Relaxed crystal structures

La24Ti11GeO60 (Pm), relaxed in r2SCAN:
{"group": "Pm", "cell": {"a": 11.035, "b": 11.797, "c": 11.402, "beta": 90.03}, "sites": [["La", "1a", 0, 0, 0], ["La", "1a", 0.0406, 0, 0.3454], ["La", "1a", 0.4993, 0, 0.6212], ["La", "1a", 0.5403, 0, 0.2774], ["La", "1b", 0.2308, 0.5, 0.7773], ["La", "1b", 0.2709, 0.5, 0.1244], ["La", "1b", 0.7312, 0.5, 0.8458], ["La", "1b", 0.7722, 0.5, 0.5002], ["La", "2c", 0.0423, 0.3341, 0.3466], ["La", "2c", 0.2321, 0.167, 0.7766], ["La", "2c", 0.2722, 0.1668, 0.1224], ["La", "2c", 0.4996, 0.3326, 0.6207], ["La", "2c", 0.5412, 0.3325, 0.2763], ["La", "2c", 0.7313, 0.1667, 0.8459], ["La", "2c", 0.7728, 0.1665, 0.5], ["La", "2c", 0.9995, 0.3331, 0.0002], ["Ti", "1a", 0.442, 0, 0.9334], ["Ti", "1a", 0.9423, 0, 0.6894], ["Ti", "1b", 0.83, 0.5, 0.1892], ["Ti", "2c", 0.3296, 0.1678, 0.4328], ["Ti", "2c", 0.4419, 0.334, 0.9337], ["Ti", "2c", 0.8306, 0.1668, 0.1895], ["Ti", "2c", 0.9418, 0.3332, 0.6894], ["Ge", "1b", 0.3302, 0.5, 0.4325], ["O", "1a", 0.0972, 0, 0.7326], ["O", "1a", 0.1449, 0, 0.1625], ["O", "1a", 0.3541, 0, 0.7914], ["O", "1a", 0.3754, 0, 0.4366], ["O", "1a", 0.4091, 0, 0.0948], ["O", "1a", 0.5971, 0, 0.8913], ["O", "1a", 0.6454, 0, 0.4598], ["O", "1a", 0.8538, 0, 0.8313], ["O", "1a", 0.8752, 0, 0.1857], ["O", "1a", 0.9098, 0, 0.5276], ["O", "1b", 0.1279, 0.5, 0.9595], ["O", "1b", 0.1784, 0.5, 0.3873], ["O", "1b", 0.3594, 0.5, 0.5864], ["O", "1b", 0.3966, 0.5, 0.9375], ["O", "1b", 0.4176, 0.5, 0.2988], ["O", "1b", 0.6255, 0.5, 0.6629], ["O", "1b", 0.6746, 0.5, 0.2312], ["O", "1b", 0.8628, 0.5, 0.0274], ["O", "1b", 0.8967, 0.5, 0.6857], ["O", "1b", 0.9184, 0.5, 0.3318], ["O", "2c", 0.0968, 0.3337, 0.7326], ["O", "2c", 0.1277, 0.1668, 0.9591], ["O", "2c", 0.1443, 0.3331, 0.1626], ["O", "2c", 0.1748, 0.1663, 0.3895], ["O", "2c", 0.3552, 0.3345, 0.7898], ["O", "2c", 0.3628, 0.1663, 0.5951], ["O", "2c", 0.3708, 0.3325, 0.4358], ["O", "2c", 0.3977, 0.1675, 0.937], ["O", "2c", 0.4094, 0.3345, 0.096], ["O", "2c", 0.4185, 0.1666, 0.2906], ["O", "2c", 0.5971, 0.3337, 0.8925], ["O", "2c", 0.6275, 0.1673, 0.663], ["O", "2c", 0.6443, 0.333, 0.4591], ["O", "2c", 0.6758, 0.1664, 0.2328], ["O", "2c", 0.8536, 0.3333, 0.8315], ["O", "2c", 0.8629, 0.1666, 0.0274], ["O", "2c", 0.8742, 0.3335, 0.1855], ["O", "2c", 0.8981, 0.1668, 0.6856], ["O", "2c", 0.9092, 0.3336, 0.5276], ["O", "2c", 0.9185, 0.1671, 0.3317]]}

PbLa24Ti11O60 (Pm), relaxed in r2SCAN:
{"group": "Pm", "cell": {"a": 11.059, "b": 11.819, "c": 11.479, "beta": 90.22}, "sites": [["Pb", "1a", 0, 0, 0], ["La", "1a", 0.0536, 0, 0.6838], ["La", "1a", 0.0923, 0, 0.3453], ["La", "1a", 0.5511, 0, 0.0638], ["La", "1a", 0.5914, 0, 0.4069], ["La", "1b", 0.2846, 0.5, 0.9058], ["La", "1b", 0.323, 0.5, 0.5608], ["La", "1b", 0.7849, 0.5, 0.8382], ["La", "1b", 0.8245, 0.5, 0.1843], ["La", "2c", 0.0514, 0.3334, 0.6833], ["La", "2c", 0.0913, 0.3337, 0.339], ["La", "2c", 0.2912, 0.1679, 0.9021], ["La", "2c", 0.3248, 0.1675, 0.5614], ["La", "2c", 0.5501, 0.3341, 0.0636], ["La", "2c", 0.5911, 0.3338, 0.4077], ["La", "2c", 0.7817, 0.1691, 0.8372], ["La", "2c", 0.82, 0.1701, 0.1879], ["Ti", "1a", 0.498, 0, 0.7477], ["Ti", "1b", 0.3806, 0.5, 0.2511], ["Ti", "1b", 0.8809, 0.5, 0.4954], ["Ti", "2c", 0.3808, 0.1667, 0.2508], ["Ti", "2c", 0.4963, 0.3351, 0.7478], ["Ti", "2c", 0.8815, 0.1673, 0.4956], ["Ti", "2c", 0.9949, 0.3364, 0.9959], ["O", "1a", 0.1695, 0, 0.9346], ["O", "1a", 0.1984, 0, 0.5237], ["O", "1a", 0.415, 0, 0.8908], ["O", "1a", 0.4258, 0, 0.2471], ["O", "1a", 0.4616, 0, 0.5876], ["O", "1a", 0.6534, 0, 0.7854], ["O", "1a", 0.6958, 0, 0.2252], ["O", "1a", 0.9032, 0, 0.8433], ["O", "1a", 0.9277, 0, 0.5001], ["O", "1a", 0.9595, 0, 0.1738], ["O", "1b", 0.1803, 0.5, 0.7249], ["O", "1b", 0.2264, 0.5, 0.2943], ["O", "1b", 0.4128, 0.5, 0.0898], ["O", "1b", 0.4505, 0.5, 0.7437], ["O", "1b", 0.4687, 0.5, 0.3928], ["O", "1b", 0.679, 0.5, 0.0207], ["O", "1b", 0.7259, 0.5, 0.4527], ["O", "1b", 0.9146, 0.5, 0.656], ["O", "1b", 0.949, 0.5, 0.9993], ["O", "1b", 0.9687, 0.5, 0.3541], ["O", "2c", 0.1499, 0.3325, 0.9538], ["O", "2c", 0.1813, 0.169, 0.7222], ["O", "2c", 0.1962, 0.3339, 0.5205], ["O", "2c", 0.2266, 0.1662, 0.2943], ["O", "2c", 0.4112, 0.3357, 0.8912], ["O", "2c", 0.4137, 0.1671, 0.0898], ["O", "2c", 0.4256, 0.3336, 0.2473], ["O", "2c", 0.4529, 0.1677, 0.745], ["O", "2c", 0.4612, 0.3338, 0.5874], ["O", "2c", 0.4694, 0.1668, 0.3923], ["O", "2c", 0.652, 0.335, 0.7864], ["O", "2c", 0.6773, 0.1674, 0.0209], ["O", "2c", 0.6954, 0.3341, 0.2257], ["O", "2c", 0.7272, 0.1668, 0.4499], ["O", "2c", 0.9083, 0.3351, 0.8519], ["O", "2c", 0.9147, 0.1675, 0.6564], ["O", "2c", 0.9252, 0.3336, 0.4991], ["O", "2c", 0.9405, 0.1766, 0.0017], ["O", "2c", 0.9616, 0.336, 0.1583], ["O", "2c", 0.9693, 0.1675, 0.3549]]}

La24ThTi11O60 (Pm), relaxed in r2SCAN:
{"group": "Pm", "cell": {"a": 11.051, "b": 11.799, "c": 11.559, "beta": 90.75}, "sites": [["La", "1a", 0, 0, 0], ["La", "1a", 0.0288, 0, 0.6644], ["La", "1a", 0.4932, 0, 0.3782], ["La", "1a", 0.5309, 0, 0.7188], ["La", "1b", 0.2285, 0.5, 0.2177], ["La", "1b", 0.2662, 0.5, 0.8729], ["La", "1b", 0.7302, 0.5, 0.1514], ["La", "1b", 0.7672, 0.5, 0.4963], ["La", "2c", 0.0322, 0.3344, 0.6522], ["La", "2c", 0.2421, 0.1678, 0.2063], ["La", "2c", 0.2682, 0.1683, 0.8728], ["La", "2c", 0.4921, 0.3341, 0.3768], ["La", "2c", 0.5311, 0.3339, 0.7188], ["La", "2c", 0.7271, 0.1683, 0.1519], ["La", "2c", 0.76, 0.1703, 0.505], ["La", "2c", 0.9939, 0.3339, 0.995], ["Th", "1a", 0.9601, 0, 0.3208], ["Ti", "1a", 0.4461, 0, 0.0569], ["Ti", "1b", 0.3202, 0.5, 0.5613], ["Ti", "1b", 0.8208, 0.5, 0.8096], ["Ti", "2c", 0.3191, 0.1662, 0.5601], ["Ti", "2c", 0.4434, 0.3365, 0.0577], ["Ti", "2c", 0.8221, 0.1676, 0.811], ["Ti", "2c", 0.9396, 0.3368, 0.3106], ["O", "1a", 0.1182, 0, 0.211], ["O", "1a", 0.1409, 0, 0.839], ["O", "1a", 0.3644, 0, 0.5574], ["O", "1a", 0.3685, 0, 0.201], ["O", "1a", 0.405, 0, 0.8985], ["O", "1a", 0.6026, 0, 0.0899], ["O", "1a", 0.6336, 0, 0.5399], ["O", "1a", 0.8491, 0, 0.161], ["O", "1a", 0.8677, 0, 0.8146], ["O", "1a", 0.8914, 0, 0.4976], ["O", "1b", 0.1247, 0.5, 0.0379], ["O", "1b", 0.1657, 0.5, 0.6018], ["O", "1b", 0.3547, 0.5, 0.401], ["O", "1b", 0.3977, 0.5, 0.053], ["O", "1b", 0.4074, 0.5, 0.7036], ["O", "1b", 0.622, 0.5, 0.3324], ["O", "1b", 0.6652, 0.5, 0.7675], ["O", "1b", 0.856, 0.5, 0.9699], ["O", "1b", 0.8939, 0.5, 0.3131], ["O", "1b", 0.9079, 0.5, 0.6686], ["O", "2c", 0.095, 0.33, 0.2698], ["O", "2c", 0.1271, 0.1743, 0.0303], ["O", "2c", 0.1393, 0.3353, 0.8312], ["O", "2c", 0.1635, 0.1644, 0.5988], ["O", "2c", 0.3535, 0.1668, 0.4004], ["O", "2c", 0.3589, 0.3375, 0.2003], ["O", "2c", 0.3654, 0.3335, 0.5575], ["O", "2c", 0.3992, 0.168, 0.0548], ["O", "2c", 0.4057, 0.3339, 0.8985], ["O", "2c", 0.4074, 0.1669, 0.7023], ["O", "2c", 0.5995, 0.3349, 0.0953], ["O", "2c", 0.6197, 0.1671, 0.3343], ["O", "2c", 0.6362, 0.3353, 0.539], ["O", "2c", 0.6678, 0.1672, 0.7622], ["O", "2c", 0.855, 0.3342, 0.166], ["O", "2c", 0.858, 0.1671, 0.9707], ["O", "2c", 0.8657, 0.3343, 0.8143], ["O", "2c", 0.8833, 0.1771, 0.3198], ["O", "2c", 0.9044, 0.3366, 0.4722], ["O", "2c", 0.9103, 0.1694, 0.6724]]}

La24ZrTi11O60 (Pm), relaxed in r2SCAN:
{"group": "Pm", "cell": {"a": 11.051, "b": 11.791, "c": 11.481, "beta": 90.12}, "sites": [["La", "1a", 0, 0, 0], ["La", "1a", 0.0391, 0, 0.3432], ["La", "1a", 0.4993, 0, 0.6164], ["La", "1a", 0.5394, 0, 0.2776], ["La", "1b", 0.2337, 0.5, 0.7749], ["La", "1b", 0.2731, 0.5, 0.1202], ["La", "1b", 0.7334, 0.5, 0.8428], ["La", "1b", 0.7723, 0.5, 0.4984], ["La", "2c", 0.0391, 0.3337, 0.3435], ["La", "2c", 0.2318, 0.1677, 0.774], ["La", "2c", 0.2702, 0.1683, 0.124], ["La", "2c", 0.5, 0.3333, 0.6198], ["La", "2c", 0.5402, 0.3338, 0.2753], ["La", "2c", 0.7379, 0.1666, 0.8408], ["La", "2c", 0.7729, 0.1669, 0.4986], ["La", "2c", 0.9997, 0.3337, 0.9995], ["Zr", "1a", 0.4474, 0, 0.9346], ["Ti", "1a", 0.946, 0, 0.6847], ["Ti", "1b", 0.3291, 0.5, 0.4319], ["Ti", "1b", 0.8292, 0.5, 0.1868], ["Ti", "2c", 0.3293, 0.1679, 0.4312], ["Ti", "2c", 0.4436, 0.335, 0.9323], ["Ti", "2c", 0.829, 0.1666, 0.1867], ["Ti", "2c", 0.9447, 0.3343, 0.6853], ["O", "1a", 0.1017, 0, 0.7227], ["O", "1a", 0.1429, 0, 0.162], ["O", "1a", 0.3544, 0, 0.7824], ["O", "1a", 0.3743, 0, 0.4349], ["O", "1a", 0.4055, 0, 0.1054], ["O", "1a", 0.6158, 0, 0.8904], ["O", "1a", 0.6457, 0, 0.4578], ["O", "1a", 0.8629, 0, 0.8278], ["O", "1a", 0.8735, 0, 0.1833], ["O", "1a", 0.9098, 0, 0.5244], ["O", "1b", 0.1284, 0.5, 0.9568], ["O", "1b", 0.174, 0.5, 0.3898], ["O", "1b", 0.3631, 0.5, 0.5928], ["O", "1b", 0.3984, 0.5, 0.9356], ["O", "1b", 0.4166, 0.5, 0.2899], ["O", "1b", 0.6286, 0.5, 0.6616], ["O", "1b", 0.6744, 0.5, 0.2288], ["O", "1b", 0.8624, 0.5, 0.0257], ["O", "1b", 0.899, 0.5, 0.6815], ["O", "1b", 0.9161, 0.5, 0.3293], ["O", "2c", 0.1003, 0.3341, 0.725], ["O", "2c", 0.1279, 0.1666, 0.9572], ["O", "2c", 0.144, 0.3342, 0.1618], ["O", "2c", 0.175, 0.1672, 0.3858], ["O", "2c", 0.3572, 0.3338, 0.789], ["O", "2c", 0.3624, 0.1676, 0.592], ["O", "2c", 0.3738, 0.3339, 0.4355], ["O", "2c", 0.3943, 0.1711, 0.9377], ["O", "2c", 0.4103, 0.3345, 0.0939], ["O", "2c", 0.4179, 0.1681, 0.291], ["O", "2c", 0.5988, 0.3328, 0.8905], ["O", "2c", 0.6284, 0.1666, 0.6605], ["O", "2c", 0.6447, 0.3335, 0.4573], ["O", "2c", 0.674, 0.1667, 0.2282], ["O", "2c", 0.8589, 0.3347, 0.8283], ["O", "2c", 0.8633, 0.1671, 0.0259], ["O", "2c", 0.8743, 0.3336, 0.1833], ["O", "2c", 0.9004, 0.1673, 0.6818], ["O", "2c", 0.9099, 0.3336, 0.5247], ["O", "2c", 0.9164, 0.1668, 0.3289]]}

La24HfTi11O60 (Pm), relaxed in r2SCAN:
{"group": "Pm", "cell": {"a": 11.05, "b": 11.789, "c": 11.477, "beta": 90.1}, "sites": [["La", "1a", 0, 0, 0], ["La", "1a", 0.0391, 0, 0.3434], ["La", "1a", 0.4993, 0, 0.6167], ["La", "1a", 0.5395, 0, 0.277], ["La", "1b", 0.2335, 0.5, 0.7751], ["La", "1b", 0.273, 0.5, 0.1203], ["La", "1b", 0.7333, 0.5, 0.8431], ["La", "1b", 0.7723, 0.5, 0.4986], ["La", "2c", 0.0391, 0.3337, 0.3436], ["La", "2c", 0.2316, 0.1676, 0.774], ["La", "2c", 0.2704, 0.1681, 0.1239], ["La", "2c", 0.4999, 0.3333, 0.62], ["La", "2c", 0.5402, 0.3338, 0.2754], ["La", "2c", 0.737, 0.1664, 0.8414], ["La", "2c", 0.7728, 0.1669, 0.4987], ["La", "2c", 0.9997, 0.3336, 0.9995], ["Hf", "1a", 0.4465, 0, 0.9343], ["Ti", "1a", 0.9456, 0, 0.6851], ["Ti", "1b", 0.3291, 0.5, 0.432], ["Ti", "1b", 0.8292, 0.5, 0.1869], ["Ti", "2c", 0.3293, 0.1677, 0.4313], ["Ti", "2c", 0.4436, 0.3348, 0.9324], ["Ti", "2c", 0.829, 0.1666, 0.1869], ["Ti", "2c", 0.9443, 0.3341, 0.6857], ["O", "1a", 0.1012, 0, 0.7233], ["O", "1a", 0.143, 0, 0.1621], ["O", "1a", 0.3545, 0, 0.783], ["O", "1a", 0.3741, 0, 0.4349], ["O", "1a", 0.406, 0, 0.1046], ["O", "1a", 0.6141, 0, 0.8912], ["O", "1a", 0.6455, 0, 0.4578], ["O", "1a", 0.8621, 0, 0.8282], ["O", "1a", 0.8736, 0, 0.1835], ["O", "1a", 0.9097, 0, 0.5247], ["O", "1b", 0.1283, 0.5, 0.957], ["O", "1b", 0.174, 0.5, 0.3899], ["O", "1b", 0.3629, 0.5, 0.5931], ["O", "1b", 0.3986, 0.5, 0.9357], ["O", "1b", 0.4166, 0.5, 0.2899], ["O", "1b", 0.6283, 0.5, 0.6618], ["O", "1b", 0.6743, 0.5, 0.2288], ["O", "1b", 0.8625, 0.5, 0.0258], ["O", "1b", 0.8987, 0.5, 0.6819], ["O", "1b", 0.9161, 0.5, 0.3295], ["O", "2c", 0.0999, 0.3341, 0.7257], ["O", "2c", 0.1281, 0.1666, 0.9573], ["O", "2c", 0.144, 0.3342, 0.1619], ["O", "2c", 0.175, 0.1672, 0.3861], ["O", "2c", 0.3569, 0.3336, 0.7894], ["O", "2c", 0.3622, 0.1675, 0.5922], ["O", "2c", 0.3739, 0.3339, 0.4356], ["O", "2c", 0.3955, 0.17, 0.9375], ["O", "2c", 0.41, 0.3342, 0.0938], ["O", "2c", 0.4178, 0.168, 0.2909], ["O", "2c", 0.5987, 0.3329, 0.8907], ["O", "2c", 0.6282, 0.1666, 0.6608], ["O", "2c", 0.6446, 0.3335, 0.4575], ["O", "2c", 0.6741, 0.1668, 0.2284], ["O", "2c", 0.8584, 0.3344, 0.8286], ["O", "2c", 0.8633, 0.167, 0.0261], ["O", "2c", 0.8743, 0.3336, 0.1834], ["O", "2c", 0.9, 0.1672, 0.6821], ["O", "2c", 0.9098, 0.3336, 0.525], ["O", "2c", 0.9164, 0.1668, 0.3292]]}

La24Ti11SnO60 (Pm), relaxed in r2SCAN:
{"group": "Pm", "cell": {"a": 11.05, "b": 11.801, "c": 11.461, "beta": 90.1}, "sites": [["La", "1a", 0, 0, 0], ["La", "1a", 0.039, 0, 0.6552], ["La", "1a", 0.499, 0, 0.3779], ["La", "1a", 0.5388, 0, 0.723], ["La", "1b", 0.2313, 0.5, 0.22], ["La", "1b", 0.2711, 0.5, 0.8788], ["La", "1b", 0.7321, 0.5, 0.1545], ["La", "1b", 0.772, 0.5, 0.4983], ["La", "2c", 0.0359, 0.3336, 0.6568], ["La", "2c", 0.2319, 0.1664, 0.2228], ["La", "2c", 0.2721, 0.1667, 0.8781], ["La", "2c", 0.5019, 0.3312, 0.3748], ["La", "2c", 0.5414, 0.3318, 0.7247], ["La", "2c", 0.7323, 0.1663, 0.1541], ["La", "2c", 0.7727, 0.1663, 0.4988], ["La", "2c", 0.9991, 0.3329, 0.9998], ["Ti", "1a", 0.4425, 0, 0.0663], ["Ti", "1a", 0.9426, 0, 0.3109], ["Ti", "1b", 0.8268, 0.5, 0.813], ["Ti", "2c", 0.3285, 0.1652, 0.566], ["Ti", "2c", 0.4421, 0.3328, 0.0665], ["Ti", "2c", 0.8282, 0.1658, 0.8124], ["Ti", "2c", 0.9423, 0.3333, 0.3109], ["Sn", "1b", 0.3272, 0.5, 0.5639], ["O", "1a", 0.0973, 0, 0.2685], ["O", "1a", 0.1438, 0, 0.8366], ["O", "1a", 0.3548, 0, 0.2082], ["O", "1a", 0.3735, 0, 0.5626], ["O", "1a", 0.4091, 0, 0.9052], ["O", "1a", 0.5975, 0, 0.1086], ["O", "1a", 0.644, 0, 0.5409], ["O", "1a", 0.855, 0, 0.1687], ["O", "1a", 0.8739, 0, 0.8164], ["O", "1a", 0.9097, 0, 0.4722], ["O", "1b", 0.126, 0.5, 0.0396], ["O", "1b", 0.1602, 0.5, 0.6153], ["O", "1b", 0.3624, 0.5, 0.3953], ["O", "1b", 0.3967, 0.5, 0.0625], ["O", "1b", 0.4183, 0.5, 0.7145], ["O", "1b", 0.6274, 0.5, 0.3364], ["O", "1b", 0.6711, 0.5, 0.7745], ["O", "1b", 0.8623, 0.5, 0.9735], ["O", "1b", 0.8975, 0.5, 0.3144], ["O", "1b", 0.9109, 0.5, 0.6698], ["O", "2c", 0.097, 0.3334, 0.2681], ["O", "2c", 0.1275, 0.1663, 0.0409], ["O", "2c", 0.1433, 0.3323, 0.8383], ["O", "2c", 0.1735, 0.1671, 0.608], ["O", "2c", 0.3542, 0.3327, 0.2077], ["O", "2c", 0.3625, 0.1654, 0.4043], ["O", "2c", 0.3765, 0.329, 0.5611], ["O", "2c", 0.3979, 0.1665, 0.0627], ["O", "2c", 0.4094, 0.3328, 0.9054], ["O", "2c", 0.416, 0.1662, 0.7088], ["O", "2c", 0.5966, 0.3331, 0.1112], ["O", "2c", 0.6279, 0.1662, 0.3363], ["O", "2c", 0.6442, 0.333, 0.5409], ["O", "2c", 0.6727, 0.1655, 0.7723], ["O", "2c", 0.8544, 0.3332, 0.169], ["O", "2c", 0.8624, 0.1664, 0.9734], ["O", "2c", 0.8718, 0.3328, 0.816], ["O", "2c", 0.8977, 0.1665, 0.3145], ["O", "2c", 0.9087, 0.3331, 0.472], ["O", "2c", 0.9142, 0.1655, 0.6695]]}

La2TiO5 (Pnma), relaxed in HSEsol:
{"group": "Pnma", "cell": {"a": 10.927, "b": 3.886, "c": 11.327}, "sites": [["La", "4c", 0.0963, 0.25, 0.2162], ["La", "4c", 0.1364, 0.25, 0.5606], ["Ti", "4c", 0.1934, 0.25, 0.8721], ["O", "4c", 0.0385, 0.25, 0.8296], ["O", "4c", 0.2261, 0.25, 0.0335], ["O", "4c", 0.261, 0.25, 0.3758], ["O", "4c", 0.2807, 0.25, 0.7297], ["O", "4c", 0.4914, 0.25, 0.1017]]}
